Relaxed surfaces of Ni12Zn3GaN3 (R-3m)

Miller indices refer to the conventional cell with roughly a = 10.4 Å, c = 6.4 Å. A slab's termination, or an adsorbate's site, needn't be the most stable one. Unless it was free, the lattice is the bulk crystal's, which may come from another functional.

A (02-21) slab (2 Ga, 6 N, 24 Ni and 6 Zn atoms), relaxed in r2SCAN with the first 19 atoms held:
38
Lattice="7.3586 0 0 0.0516 7.3584 0 0 0 19.5596" pbc="T T F"
Zn 1.891 1.801 8.84
Zn 5.571 1.801 8.84
Ni 0.073 3.648 8.84
Ga 1.917 5.48 8.84
Zn 5.596 5.48 8.84
Ni 0.101 7.309 8.789
Ni 3.761 7.311 8.84
Ni 3.733 3.651 8.891
Ni 0.03 1.814 10.688
Ni 3.729 1.864 10.69
Ni 5.52 3.643 10.69
N 0.052 3.653 10.679
Ni 1.942 3.663 10.669
Ni 3.733 5.442 10.669
Ni 0.073 5.493 10.671
N 0.077 7.332 10.679
Ni 1.917 7.324 10.671
N 3.757 7.332 10.679
Ni 5.596 7.341 10.688
N 0.065 3.62 6.903
N 3.79 7.318 6.903
N 3.753 3.631 6.974
Ni 0.058 1.774 7.135
Ni 3.741 1.792 7.086
Ni 5.592 3.63 7.086
Ni 1.905 3.653 7.095
Ni 0.094 5.481 7.141
Ni 3.744 5.479 7.095
Ni 1.928 7.303 7.141
Ni 5.636 7.313 7.135
Ni 3.743 3.641 12.321
Ni 3.743 0.023 12.483
Ni 7.315 0.044 12.499
Zn 1.914 1.866 12.51
Ni 7.361 3.616 12.483
Zn 1.949 5.447 12.515
Zn 5.531 5.458 12.51
Ga 5.495 1.876 12.581

A (02-21) slab (2 Ga, 6 N, 24 Ni and 6 Zn atoms), relaxed in r2SCAN with the first 19 atoms held:
38
Lattice="7.3586 0 0 0.0516 7.3584 0 0 0 19.5596" pbc="T T F"
N 0.065 3.62 5.653
N 3.753 3.631 5.724
N 3.79 7.318 5.653
Ni 3.741 1.792 5.836
Ni 5.592 3.63 5.836
Ni 1.905 3.653 5.845
Ni 3.744 5.479 5.845
Ni 0.058 1.774 5.885
Ni 0.094 5.481 5.891
Ni 1.928 7.303 5.891
Ni 5.636 7.313 5.885
Ni 0.101 7.309 7.539
Zn 1.891 1.801 7.59
Zn 5.571 1.801 7.59
Ni 0.073 3.648 7.59
Ni 3.733 3.651 7.641
Ga 1.917 5.48 7.59
Zn 5.596 5.48 7.59
Ni 3.761 7.311 7.59
Ni 0.059 1.824 9.347
Ni 5.586 7.312 9.347
Ni 3.717 1.861 9.398
Ni 1.925 3.675 9.397
Ni 5.523 3.655 9.398
Ni 3.722 5.459 9.397
N 0.036 3.658 9.456
Ni 0.091 5.496 9.524
N 0.066 7.344 9.465
Ni 1.913 7.306 9.524
N 3.752 7.349 9.456
Ni 3.737 3.647 11.036
Ni 3.827 0.044 11.249
Ni 7.34 3.532 11.249
Ni 7.16 0.2 11.26
Zn 1.922 1.876 11.259
Zn 1.987 5.41 11.263
Zn 5.521 5.449 11.259
Ga 5.44 1.932 11.372

A (02-21) slab (2 Ga, 6 N, 24 Ni and 6 Zn atoms), relaxed in r2SCAN with the first 19 atoms held:
38
Lattice="7.3586 0 0 0.0516 7.3584 0 0 0 19.5596" pbc="T T F"
Ga 5.495 1.876 5.728
Ni 3.743 0.023 5.826
Ni 7.315 0.044 5.81
Zn 1.914 1.866 5.799
Ni 7.361 3.616 5.826
Zn 1.949 5.447 5.794
Zn 5.531 5.458 5.799
Ni 3.743 3.641 5.989
Ni 0.03 1.814 7.622
Ni 3.729 1.864 7.62
Ni 5.52 3.643 7.62
N 0.052 3.653 7.63
Ni 1.942 3.663 7.641
Ni 3.733 5.442 7.641
Ni 0.073 5.493 7.639
N 0.077 7.332 7.63
Ni 1.917 7.324 7.639
N 3.757 7.332 7.63
Ni 5.596 7.341 7.622
Ni 3.734 3.65 9.421
Zn 1.901 1.808 9.48
Zn 5.563 1.808 9.472
Ni 0.095 3.655 9.472
Ga 1.92 5.477 9.509
Zn 5.589 5.47 9.48
Ni 0.1 7.309 9.519
Ni 3.754 7.289 9.472
Ni 0.056 1.774 11.174
Ni 3.745 1.79 11.226
Ni 1.906 3.649 11.233
Ni 5.594 3.627 11.226
Ni 0.086 5.482 11.178
Ni 3.748 5.478 11.233
Ni 1.928 7.311 11.178
Ni 5.636 7.315 11.174
N 3.755 3.629 11.343
N 0.065 3.619 11.411
N 3.791 7.319 11.411

A (02-21) slab with N added as an adsorbate (2 Ga, 7 N, 24 Ni and 6 Zn atoms), relaxed in r2SCAN with the first 19 atoms held:
39
Lattice="7.3586 0 0 0.0516 7.3584 0 0 0 19.5596" pbc="T T F"
Ga 5.495 1.876 5.728
Ni 3.743 0.023 5.826
Ni 7.315 0.044 5.81
Zn 1.914 1.866 5.799
Ni 7.361 3.616 5.826
Zn 1.949 5.447 5.794
Zn 5.531 5.458 5.799
Ni 3.743 3.641 5.989
Ni 0.03 1.814 7.622
Ni 3.729 1.864 7.62
Ni 5.52 3.643 7.62
N 0.052 3.653 7.63
Ni 1.942 3.663 7.641
Ni 3.733 5.442 7.641
Ni 0.073 5.493 7.639
N 0.077 7.332 7.63
Ni 1.917 7.324 7.639
N 3.757 7.332 7.63
Ni 5.596 7.341 7.622
Zn 5.556 1.815 9.441
Ni 3.737 3.646 9.429
Zn 1.905 1.829 9.505
Ni 0.081 3.68 9.49
Ga 1.955 5.443 9.459
Zn 5.567 5.467 9.504
Ni 0.151 7.26 9.503
Ni 3.729 7.304 9.49
Ni 5.588 3.563 11.249
Ni 5.563 0.035 11.286
Ni 3.81 1.796 11.25
Ni 7.336 1.797 11.28
N 3.755 3.629 11.331
Ni 1.911 3.704 11.254
Ni 0.148 5.475 11.26
Ni 3.696 5.474 11.254
Ni 1.934 7.247 11.258
N 0.065 3.634 11.434
N 0.092 7.318 11.421
N 3.777 7.319 11.434

A (02-21) slab with O added as an adsorbate (2 Ga, 6 N, 24 Ni, 1 O and 6 Zn atoms), relaxed in r2SCAN with the first 19 atoms held:
39
Lattice="7.3586 0 0 0.0516 7.3584 0 0 0 19.5596" pbc="T T F"
Ga 5.495 1.876 5.728
Ni 3.743 0.023 5.826
Ni 7.315 0.044 5.81
Zn 1.914 1.866 5.799
Ni 7.361 3.616 5.826
Zn 1.949 5.447 5.794
Zn 5.531 5.458 5.799
Ni 3.743 3.641 5.989
Ni 0.03 1.814 7.622
Ni 3.729 1.864 7.62
Ni 5.52 3.643 7.62
N 0.052 3.653 7.63
Ni 1.942 3.663 7.641
Ni 3.733 5.442 7.641
Ni 0.073 5.493 7.639
N 0.077 7.332 7.63
Ni 1.917 7.324 7.639
N 3.757 7.332 7.63
Ni 5.596 7.341 7.622
Ni 3.735 3.649 9.424
Zn 1.902 1.817 9.482
Zn 5.557 1.814 9.462
Ni 0.09 3.669 9.482
Ga 1.932 5.464 9.48
Zn 5.58 5.468 9.482
Ni 0.099 7.31 9.47
Ni 3.74 7.293 9.482
Ni 0.042 1.805 11.234
Ni 3.76 1.795 11.239
Ni 5.588 3.61 11.239
Ni 1.909 3.67 11.238
Ni 0.105 5.47 11.235
Ni 3.726 5.474 11.238
Ni 1.94 7.291 11.235
Ni 5.605 7.329 11.234
N 3.754 3.63 11.331
N 0.064 3.631 11.408
N 3.779 7.319 11.408
O 0.09 7.32 11.764

A (02-21) slab with O added as an adsorbate (2 Ga, 6 N, 24 Ni, 1 O and 6 Zn atoms), relaxed in r2SCAN with the first 19 atoms held:
39
Lattice="7.3586 0 0 0.0516 7.3584 0 0 0 19.5596" pbc="T T F"
N 0.065 3.62 5.653
N 3.753 3.631 5.724
N 3.79 7.318 5.653
Ni 3.741 1.792 5.836
Ni 5.592 3.63 5.836
Ni 1.905 3.653 5.845
Ni 3.744 5.479 5.845
Ni 0.058 1.774 5.885
Ni 0.094 5.481 5.891
Ni 1.928 7.303 5.891
Ni 5.636 7.313 5.885
Ni 0.101 7.309 7.539
Zn 1.891 1.801 7.59
Zn 5.571 1.801 7.59
Ni 0.073 3.648 7.59
Ni 3.733 3.651 7.641
Ga 1.917 5.48 7.59
Zn 5.596 5.48 7.59
Ni 3.761 7.311 7.59
Ni 1.934 7.318 9.243
Ni 5.533 3.634 9.328
Ni 0.05 1.806 9.378
Ni 3.741 1.826 9.353
N 0.041 3.645 9.442
Ni 1.934 3.698 9.418
Ni 3.753 5.46 9.401
Ni 0.048 5.485 9.479
N 0.077 7.328 9.479
N 3.798 7.329 9.471
Ni 5.612 7.349 9.83
Ni 3.816 3.583 10.994
Ni 7.269 3.541 11.237
Ni 3.453 0.007 11.269
Ni 0.388 0.088 11.28
Zn 1.947 2.062 11.316
Zn 5.487 5.34 11.262
Ga 5.468 1.882 11.366
Zn 1.969 5.152 11.481
O 1.952 6.95 12.256

A (02-21) slab (2 Ga, 6 N, 24 Ni and 6 Zn atoms), relaxed in HSE06+D4 with the first 19 atoms held:
38
Lattice="7.3586 0 0 0.0516 7.3584 0 0 0 19.5596" pbc="T T F"
Ga 5.495 1.876 5.728
Ni 3.743 0.023 5.826
Ni 7.315 0.044 5.81
Zn 1.914 1.866 5.799
Ni 7.361 3.616 5.826
Zn 1.949 5.447 5.794
Zn 5.531 5.458 5.799
Ni 3.743 3.641 5.989
Ni 0.03 1.814 7.622
Ni 3.729 1.864 7.62
Ni 5.52 3.643 7.62
N 0.052 3.653 7.63
Ni 1.942 3.663 7.641
Ni 3.733 5.442 7.641
Ni 0.073 5.493 7.639
N 0.077 7.332 7.63
Ni 1.917 7.324 7.639
N 3.757 7.332 7.63
Ni 5.596 7.341 7.622
Ni 3.742 3.642 9.383
Zn 1.892 1.793 9.454
Zn 5.586 1.785 9.454
Ni 0.125 3.707 9.459
Ga 1.919 5.478 9.488
Zn 5.604 5.479 9.454
Ni 0.127 7.282 9.494
Ni 3.702 7.259 9.459
Ni 0.08 1.768 11.187
Ni 3.756 1.775 11.202
Ni 1.927 3.624 11.203
N 3.773 3.611 11.218
Ni 5.608 3.615 11.202
Ni 0.106 5.44 11.205
Ni 3.773 5.457 11.203
Ni 1.969 7.29 11.205
Ni 5.642 7.291 11.187
N 0.08 3.582 11.309
N 3.827 7.304 11.309

A (02-21) slab with N added as an adsorbate (2 Ga, 7 N, 24 Ni and 6 Zn atoms), relaxed in HSE06+D4 with the first 19 atoms held:
39
Lattice="7.3586 0 0 0.0516 7.3584 0 0 0 19.5596" pbc="T T F"
Ga 5.495 1.876 5.728
Ni 3.743 0.023 5.826
Ni 7.315 0.044 5.81
Zn 1.914 1.866 5.799
Ni 7.361 3.616 5.826
Zn 1.949 5.447 5.794
Zn 5.531 5.458 5.799
Ni 3.743 3.641 5.989
Ni 0.03 1.814 7.622
Ni 3.729 1.864 7.62
Ni 5.52 3.643 7.62
N 0.052 3.653 7.63
Ni 1.942 3.663 7.641
Ni 3.733 5.442 7.641
Ni 0.073 5.493 7.639
N 0.077 7.332 7.63
Ni 1.917 7.324 7.639
N 3.757 7.332 7.63
Ni 5.596 7.341 7.622
Zn 5.576 1.796 9.445
Ni 3.729 3.655 9.402
Zn 1.873 1.849 9.475
Ni 0.058 3.721 9.465
Ga 1.95 5.446 9.456
Zn 5.548 5.499 9.475
Ni 0.169 7.241 9.488
Ni 3.688 7.326 9.464
N 3.746 3.638 11.204
Ni 0.076 5.487 11.183
Ni 1.923 7.322 11.183
Ni 3.812 1.805 11.254
N 0.055 3.633 11.336
Ni 5.579 3.561 11.253
Ni 1.902 3.673 11.272
Ni 3.724 5.483 11.271
N 0.091 7.319 11.343
N 3.777 7.33 11.335
Ni 5.555 0.057 11.378
Ni 7.314 1.804 11.382

A (02-21) slab with O added as an adsorbate (2 Ga, 6 N, 24 Ni, 1 O and 6 Zn atoms), relaxed in HSE06+D4 with the first 19 atoms held:
39
Lattice="7.3586 0 0 0.0516 7.3584 0 0 0 19.5596" pbc="T T F"
Ga 5.495 1.876 5.728
Ni 3.743 0.023 5.826
Ni 7.315 0.044 5.81
Zn 1.914 1.866 5.799
Ni 7.361 3.616 5.826
Zn 1.949 5.447 5.794
Zn 5.531 5.458 5.799
Ni 3.743 3.641 5.989
Ni 0.03 1.814 7.622
Ni 3.729 1.864 7.62
Ni 5.52 3.643 7.62
N 0.052 3.653 7.63
Ni 1.942 3.663 7.641
Ni 3.733 5.442 7.641
Ni 0.073 5.493 7.639
N 0.077 7.332 7.63
Ni 1.917 7.324 7.639
N 3.757 7.332 7.63
Ni 5.596 7.341 7.622
Ni 3.745 3.639 9.38
Zn 1.89 1.816 9.466
Zn 5.576 1.794 9.459
Ni 0.103 3.74 9.458
Ga 1.942 5.454 9.477
Zn 5.581 5.481 9.466
Ni 0.108 7.301 9.471
Ni 3.668 7.281 9.458
Ni 3.761 1.781 11.249
N 3.775 3.608 11.179
Ni 5.602 3.609 11.248
Ni 0.085 1.8 11.306
N 0.085 3.586 11.304
Ni 1.937 3.614 11.254
Ni 0.11 5.402 11.288
Ni 3.783 5.446 11.254
Ni 2.007 7.286 11.288
N 3.823 7.298 11.304
Ni 5.609 7.286 11.306
O 0.135 7.274 11.443
